Relaxed point defects in ScRe3N6 (P63/mcm)

Each is one defect in a periodic cell, named by the atoms that it adds and removes. Nearby atoms may have rearranged, and its site needn't be the most stable one. Unless it was free, the lattice is the bulk crystal's, which may come from another functional.

One interstitial He atom (HeN48Re24Sc8), relaxed in r2SCAN with the lattice free:
81
Lattice="9.7148 -0.0001 0 4.8575 -8.4133 0 0 0.0001 -11.0888" pbc="T T T"
He 7.279 -7.023 -11.085
Sc 7.279 -4.197 -11.085
Sc 12.136 -4.22 -11.085
Sc 4.869 -0.024 -11.085
Sc 9.688 -0.024 -11.085
N 10.505 -7.044 -9.562
N 12.934 -5.604 -9.561
N 5.683 -4.221 -9.562
N 10.539 -4.218 -9.561
N 3.221 -2.837 -9.561
N 8.079 -2.834 -9.559
N 5.65 -1.399 -9.559
N 10.506 -1.395 -9.562
N 8.107 -0.013 -9.559
N 5.629 -7.047 -9.549
N 8.084 -5.584 -9.549
N 3.265 -0.029 -9.549
Re 8.891 -7.012 -8.306
Re 13.744 -7.012 -8.301
Re 6.461 -5.634 -8.306
Re 11.318 -5.634 -8.309
Re 4.055 -4.221 -8.309
Re 8.914 -4.216 -8.301
Re 6.463 -2.806 -8.307
Re 11.32 -2.805 -8.309
Re 4.036 -1.431 -8.301
Re 8.891 -1.427 -8.307
Re 1.626 -0.014 -8.306
Re 6.483 -0.014 -8.307
N 5.648 -7.043 -7.051
N 10.506 -7.042 -7.055
N 8.078 -5.603 -7.051
N 12.933 -5.602 -7.054
N 5.68 -4.221 -7.055
N 10.54 -4.218 -7.054
N 3.22 -2.839 -7.054
N 8.078 -2.833 -7.052
N 5.652 -1.399 -7.052
N 10.507 -1.397 -7.055
N 3.253 -0.014 -7.051
N 8.107 -0.015 -7.052
Sc 7.279 -4.22 -5.54
Sc 12.136 -4.22 -5.54
Sc 4.85 -0.013 -5.54
Sc 9.707 -0.013 -5.54
N 8.909 -7.043 -4.029
N 13.766 -7.042 -4.026
N 6.48 -5.603 -4.029
N 11.34 -5.603 -4.027
N 4.017 -4.218 -4.027
N 8.877 -4.221 -4.026
N 6.479 -2.833 -4.029
N 11.337 -2.839 -4.027
N 4.05 -1.397 -4.026
N 8.906 -1.399 -4.029
N 1.59 -0.014 -4.03
N 6.451 -0.015 -4.029
Re 5.666 -7.012 -2.774
Re 10.528 -7.012 -2.78
Re 8.096 -5.634 -2.774
Re 12.954 -5.634 -2.772
Re 5.643 -4.216 -2.78
Re 10.503 -4.221 -2.772
Re 3.237 -2.805 -2.772
Re 8.094 -2.806 -2.774
Re 5.667 -1.427 -2.774
Re 10.522 -1.432 -2.78
Re 3.217 -0.014 -2.774
Re 8.075 -0.014 -2.774
N 8.928 -7.047 -1.532
N 13.768 -7.044 -1.518
N 6.473 -5.584 -1.532
N 11.339 -5.604 -1.519
N 4.019 -4.218 -1.519
N 8.874 -4.221 -1.518
N 6.478 -2.834 -1.521
N 11.336 -2.837 -1.519
N 4.052 -1.395 -1.518
N 8.908 -1.399 -1.521
N 1.577 -0.028 -1.532
N 6.45 -0.013 -1.521
